Relaxed surfaces of Ru2CoB (Pnma)

Miller indices refer to the conventional cell with roughly a = 5.3 Å, b = 7.0 Å, c = 4.7 Å. A slab's termination, or an adsorbate's site, needn't be the most stable one. Unless it was free, the lattice is the bulk crystal's, which may come from another functional.

A (101) slab (24 B, 24 Co and 48 Ru atoms), relaxed in r2SCAN:
96
Lattice="7.0577 0 0 0 14.1889 0 0 0 24.1757" pbc="T T F"
Co 1.764 6.995 7.407
Co 1.764 14.09 7.407
Ru 0.42 2.067 7.486
Ru 3.108 2.067 7.486
Ru 0.42 9.162 7.486
Ru 3.108 9.162 7.486
Co 5.293 3.557 7.731
Co 5.293 10.652 7.731
B 5.293 5.551 8.012
B 5.293 12.646 8.012
B 5.293 1.648 8.135
B 5.293 8.742 8.135
Ru 0.366 4.689 8.453
Ru 3.162 4.689 8.453
Ru 0.366 11.783 8.453
Ru 3.162 11.783 8.453
Ru 4.004 0.036 8.663
Ru 6.583 0.036 8.663
B 1.764 3.033 8.716
Ru 4.004 7.13 8.663
Ru 6.583 7.13 8.663
B 1.764 10.127 8.716
B 1.764 6.148 9.18
B 1.764 13.242 9.18
Co 1.764 1.119 9.632
Co 1.764 8.213 9.632
Ru 3.987 2.575 9.81
Ru 6.6 2.575 9.81
Ru 3.987 9.67 9.81
Ru 6.6 9.67 9.81
Co 5.293 4.809 9.936
Co 5.293 11.904 9.936
Co 1.764 3.77 10.634
Co 1.764 10.865 10.634
Ru 0.412 6.05 10.849
Ru 3.117 6.05 10.849
Ru 0.412 13.144 10.849
Ru 3.117 13.144 10.849
Co 5.293 0.428 10.961
Co 5.293 7.523 10.961
B 5.293 2.37 11.6
B 5.293 9.464 11.6
B 5.293 5.688 11.838
B 5.293 12.782 11.838
Ru 0.419 1.47 11.998
Ru 3.11 1.47 11.998
Ru 0.419 8.564 11.998
Ru 3.11 8.564 11.998
Ru 3.948 3.974 12.178
Ru 6.639 3.974 12.178
Ru 3.948 11.068 12.178
Ru 6.639 11.068 12.178
B 1.764 6.85 12.338
B 1.764 13.945 12.338
B 1.764 3.074 12.575
B 1.764 10.168 12.575
Co 1.764 5.015 13.214
Co 1.764 12.11 13.214
Ru 3.941 6.488 13.327
Ru 6.646 6.488 13.327
Ru 3.941 13.583 13.327
Ru 6.646 13.583 13.327
Co 5.293 1.673 13.542
Co 5.293 8.768 13.542
Co 1.764 0.634 14.239
Co 1.764 7.729 14.239
Ru 0.458 2.868 14.366
Ru 3.071 2.868 14.366
Ru 0.458 9.963 14.366
Ru 3.071 9.963 14.366
Co 5.293 4.325 14.543
Co 5.293 11.419 14.543
B 5.293 6.39 14.996
B 5.293 13.485 14.996
B 5.293 2.411 15.459
Ru 0.475 5.408 15.512
Ru 3.054 5.408 15.512
B 5.293 9.505 15.459
Ru 0.475 12.502 15.512
Ru 3.054 12.502 15.512
Ru 3.895 0.755 15.722
Ru 6.691 0.755 15.722
Ru 3.895 7.849 15.722
Ru 6.691 7.849 15.722
B 1.764 3.796 16.04
B 1.764 10.89 16.04
B 1.764 6.987 16.163
B 1.764 14.081 16.163
Co 1.764 1.886 16.445
Co 1.764 8.981 16.445
Ru 3.949 3.376 16.689
Ru 6.637 3.376 16.689
Ru 3.949 10.471 16.689
Ru 6.637 10.471 16.689
Co 5.293 5.543 16.769
Co 5.293 12.637 16.769

A (100) slab (8 B, 8 Co and 16 Ru atoms, net moment 2 μB), relaxed in r2SCAN:
32
Lattice="4.7336 0 0 0 7.0577 0 0 0 25.2247" pbc="T T F"
Co 3.063 1.764 7.537
B 0.264 1.764 8.023
Ru 4.051 4.031 8.457
Ru 4.051 6.555 8.457
Ru 1.616 0.387 9
Ru 1.616 3.142 9
B 2.435 5.293 9.119
Co 4.146 1.764 9.913
Co 0.801 5.293 10.251
B 2.184 1.764 10.553
Ru 3.16 3.978 10.94
Ru 3.16 6.609 10.94
Ru 0.803 0.411 11.649
Ru 0.803 3.118 11.649
B 4.533 5.293 12.035
Co 2.994 1.764 12.482
Co 1.726 5.293 12.743
B 0.186 1.764 13.189
Ru 3.917 3.94 13.575
Ru 3.917 6.647 13.575
Ru 1.56 0.449 14.285
Ru 1.56 3.08 14.285
B 2.535 5.293 14.671
Co 3.919 1.764 14.973
Co 0.574 5.293 15.311
B 2.284 1.764 16.106
Ru 3.103 3.916 16.225
Ru 3.103 6.671 16.225
Ru 0.668 0.502 16.768
Ru 0.668 3.027 16.768
B 4.455 5.293 17.202
Co 1.656 5.293 17.688

A (110) slab (24 B, 24 Co and 48 Ru atoms), relaxed in r2SCAN:
96
Lattice="4.7336 0 0 0.0287 17.6181 0 0 0 26.0025" pbc="T T F"
B 2.757 1.525 7.275
Ru 4.004 3.174 7.34
B 2.771 10.334 7.275
Ru 4.018 11.983 7.34
Ru 3.036 8.272 7.714
Ru 3.05 17.081 7.714
Co 3.034 5.563 7.752
Ru 0.711 7.176 7.803
Co 3.049 14.372 7.752
Ru 0.726 15.985 7.803
Co 0.823 0.98 7.875
Co 0.837 9.789 7.875
B 0.302 5.125 8.059
B 0.316 13.934 8.059
Ru 1.615 3.428 8.208
Ru 1.629 12.237 8.208
B 4.463 8.647 9.279
B 4.477 17.456 9.279
Ru 3.124 1.563 9.353
Ru 3.139 10.372 9.353
Co 4.054 4.047 9.682
Co 4.068 12.856 9.682
Ru 1.57 5.584 9.846
Ru 3.927 6.651 9.847
Ru 1.584 14.393 9.846
Ru 3.941 15.46 9.847
Co 1.665 8.277 9.912
Co 1.68 17.086 9.912
B 2.134 3.54 10.307
B 2.148 12.349 10.307
Ru 0.754 1.85 10.374
Ru 0.768 10.659 10.374
B 2.513 7.127 11.442
Ru 3.963 8.803 11.425
B 2.528 15.936 11.442
Ru 3.977 17.612 11.425
Co 3.005 2.444 11.844
Co 3.02 11.253 11.844
Ru 0.728 4.005 11.945
Ru 3.097 5.079 11.943
Ru 0.743 12.815 11.945
Ru 3.111 13.888 11.943
Co 0.632 6.651 12.071
Co 0.646 15.46 12.071
B 0.162 1.967 12.445
B 0.176 10.776 12.445
Ru 1.578 0.272 12.461
Ru 1.592 9.081 12.461
Ru 3.113 7.228 13.542
Ru 3.127 16.037 13.542
B 4.529 5.533 13.557
B 4.543 14.342 13.557
Co 4.059 0.849 13.931
Co 4.073 9.658 13.931
Ru 1.594 2.421 14.06
Ru 3.962 3.495 14.058
Ru 1.608 11.23 14.06
Ru 3.976 12.304 14.058
Co 1.685 5.056 14.159
Co 1.7 13.866 14.159
B 2.177 0.373 14.56
Ru 0.742 7.507 14.578
B 2.192 9.182 14.56
Ru 0.756 16.316 14.578
Ru 3.937 5.65 15.628
Ru 3.951 14.46 15.628
B 2.557 3.96 15.695
B 2.571 12.769 15.695
Co 3.04 8.033 16.09
Co 3.054 16.842 16.09
Ru 0.764 0.849 16.156
Ru 3.121 1.917 16.156
Ru 0.778 9.658 16.156
Ru 3.135 10.726 16.156
Co 0.637 3.454 16.321
Co 0.651 12.263 16.321
Ru 1.566 5.937 16.65
Ru 1.581 14.746 16.65
B 0.242 7.663 16.724
B 0.256 16.472 16.724
Ru 3.075 4.072 17.795
Ru 3.09 12.881 17.795
B 4.389 2.375 17.944
B 4.403 11.184 17.944
Co 3.867 6.52 18.128
Co 3.882 15.329 18.128
Ru 3.979 0.324 18.199
Ru 3.993 9.133 18.199
Co 1.656 1.937 18.25
Ru 1.669 8.038 18.288
Co 1.67 10.746 18.25
Ru 1.684 16.847 18.288
Ru 0.686 4.327 18.663
B 1.934 5.975 18.727
Ru 0.701 13.136 18.663
B 1.948 14.784 18.727

A (001) slab (24 B, 24 Co and 48 Ru atoms), relaxed in r2SCAN:
96
Lattice="7.0577 0 0 0 10.5429 0 0 0 28.243" pbc="T T F"
B 1.764 3.158 7.554
B 1.764 8.429 7.554
Co 5.293 0.345 7.873
Ru 0.357 1.703 7.853
Ru 3.172 1.703 7.853
Co 5.293 5.616 7.873
Ru 0.357 6.974 7.853
Ru 3.172 6.974 7.853
Ru 0.366 4.287 8.567
Ru 3.163 4.287 8.567
Ru 0.366 9.559 8.567
Ru 3.163 9.559 8.567
Co 5.293 2.72 8.765
Co 5.293 7.992 8.765
B 1.764 0.629 8.997
B 1.764 5.901 8.997
B 5.293 4.609 9.594
B 5.293 9.88 9.594
Co 1.764 2.491 10.01
Co 1.764 7.762 10.01
Ru 3.961 0.984 10.181
Ru 6.625 0.984 10.181
Ru 3.961 6.256 10.181
Ru 6.625 6.256 10.181
Co 1.764 5.018 10.897
Co 1.764 10.29 10.897
Ru 3.945 3.607 10.985
Ru 6.641 3.607 10.985
Ru 3.945 8.879 10.985
Ru 6.641 8.879 10.985
B 5.293 2.004 11.584
B 5.293 7.275 11.584
B 1.764 3.205 11.969
B 1.764 8.477 11.969
Co 5.293 0.141 12.426
Co 5.293 5.412 12.426
Ru 0.426 1.618 12.528
Ru 3.103 1.618 12.528
Ru 0.426 6.89 12.528
Ru 3.103 6.89 12.528
Ru 0.427 4.263 13.347
Ru 3.102 4.263 13.347
Ru 0.427 9.535 13.347
Ru 3.102 9.535 13.347
Co 5.293 2.76 13.46
Co 5.293 8.031 13.46
B 1.764 0.6 13.937
B 1.764 5.872 13.937
B 5.293 4.633 14.306
B 5.293 9.904 14.306
Co 1.764 2.473 14.783
Co 1.764 7.744 14.783
Ru 3.956 0.97 14.896
Ru 6.631 0.97 14.896
Ru 3.956 6.241 14.896
Ru 6.631 6.241 14.896
Ru 3.955 3.615 15.715
Ru 6.632 3.615 15.715
Ru 3.955 8.886 15.715
Ru 6.632 8.886 15.715
Co 1.764 5.092 15.817
Co 1.764 10.364 15.817
B 5.293 2.028 16.274
B 5.293 7.299 16.274
B 1.764 3.229 16.659
B 1.764 8.5 16.659
Co 5.293 0.215 17.346
Ru 0.416 1.626 17.258
Ru 3.112 1.626 17.258
Co 5.293 5.486 17.346
Ru 0.416 6.897 17.258
Ru 3.112 6.897 17.258
Ru 0.432 4.249 18.062
Ru 3.096 4.249 18.062
Ru 0.432 9.52 18.062
Ru 3.096 9.52 18.062
Co 5.293 2.742 18.233
Co 5.293 8.013 18.233
B 1.764 0.624 18.649
B 1.764 5.895 18.649
B 5.293 4.603 19.246
B 5.293 9.875 19.246
Co 1.764 2.513 19.478
Co 1.764 7.784 19.478
Ru 3.895 0.945 19.676
Ru 6.692 0.945 19.676
Ru 3.895 6.217 19.676
Ru 6.692 6.217 19.676
Ru 3.886 3.53 20.39
Ru 6.701 3.53 20.39
Co 1.764 4.888 20.37
Ru 3.886 8.801 20.39
Ru 6.701 8.801 20.39
Co 1.764 10.159 20.37
B 5.293 2.075 20.689
B 5.293 7.347 20.689
